Relaxed point defects in AgIn2 (Fm-3m)

Each is one defect in a periodic cell, named by the atoms that it adds and removes. Nearby atoms may have rearranged, and its site needn't be the most stable one. Unless it was free, the lattice is the bulk crystal's, which may come from another functional.

One Ag vacancy (Ag15In32), relaxed in r2SCAN:
47
Lattice="-6.6164 6.6164 -6.6164 6.6164 6.6164 -6.6164 6.6164 -6.6164 -6.6164" pbc="T T T"
In 4.948 4.948 -14.878
Ag 3.272 3.272 -13.233
In 1.559 1.559 -11.674
In 4.971 1.669 -11.564
In 8.262 1.669 -11.564
In 4.948 4.948 -11.587
In 1.669 4.971 -11.564
In 1.669 8.262 -11.564
Ag 3.272 0 -9.96
Ag 9.96 0 -9.96
Ag 0 3.272 -9.96
Ag 0 9.96 -9.96
Ag 6.616 3.344 -9.889
Ag 3.344 6.616 -9.889
In 1.669 -1.669 -8.262
In 4.948 -1.645 -8.285
In 8.285 -1.645 -8.285
In 4.948 1.645 -8.285
In 8.285 1.645 -8.285
In -1.669 1.669 -8.262
In 1.669 1.669 -8.262
In -1.645 4.948 -8.285
In 1.645 4.948 -8.285
In -1.645 8.285 -8.285
In 1.645 8.285 -8.285
In 5.058 5.058 -8.175
Ag 3.344 -3.344 -6.616
Ag 0 0 -6.616
Ag 6.616 0 -6.616
Ag -3.344 3.344 -6.616
Ag 3.344 3.344 -6.616
Ag 0 6.616 -6.616
In 5.058 -5.058 -5.058
In -5.058 5.058 -5.058
In 5.058 5.058 -5.058
In 1.669 -1.669 -4.971
In -1.669 1.669 -4.971
In 1.669 1.669 -4.971
In 4.948 -1.645 -4.948
In 4.948 1.645 -4.948
In -1.645 4.948 -4.948
In 1.645 4.948 -4.948
Ag 3.272 0 -3.272
Ag 0 3.272 -3.272
In 1.559 -1.559 -1.559
In -1.559 1.559 -1.559
In 1.559 1.559 -1.559

One In vacancy (Ag16In31), relaxed in r2SCAN:
47
Lattice="-6.6164 6.6164 -6.6164 6.6164 6.6164 -6.6164 6.6164 -6.6164 -6.6164" pbc="T T T"
Ag 6.626 3.325 -16.55
Ag 3.367 6.694 -16.576
In 4.951 1.682 -14.876
In 8.285 1.666 -14.868
In 1.684 4.996 -14.907
In 4.961 4.988 -14.886
In 1.642 8.256 -14.868
In 1.658 1.65 -14.808
Ag 13.2 0.019 -13.214
Ag 3.29 3.341 -13.214
Ag 0.035 6.557 -13.155
In 1.658 -1.575 -11.583
In 4.951 -1.643 -11.551
In 8.285 -1.635 -11.567
In 4.883 1.65 -11.583
In 8.254 1.648 -11.585
In 4.982 4.996 -11.608
In 1.66 8.287 -11.585
In 4.943 8.256 -11.567
Ag 1.624 1.684 -11.548
In -1.586 4.895 -11.462
In -1.352 1.798 -11.435
In 1.51 4.661 -11.435
Ag 3.231 6.557 -9.96
Ag 6.626 -3.318 -9.907
Ag 3.29 0.019 -9.892
Ag 6.599 3.299 -9.934
Ag -3.3 6.608 -9.907
In 1.51 1.798 -8.572
In -1.586 1.771 -8.338
In -1.586 4.894 -8.339
In 1.538 4.895 -8.338
In 4.937 4.963 -8.269
In 8.243 4.973 -8.259
In 4.928 8.241 -8.29
In 1.684 -1.674 -8.236
In 4.961 -1.653 -8.245
In 4.982 1.625 -8.236
Ag 0.035 0.077 -6.676
Ag 3.231 3.273 -6.676
Ag -3.3 3.325 -6.625
Ag -0.017 6.608 -6.625
Ag 3.367 -3.343 -6.539
In 1.642 -1.635 -4.977
In 4.943 1.666 -4.977
In 4.928 4.943 -4.992
In 1.66 1.648 -4.945
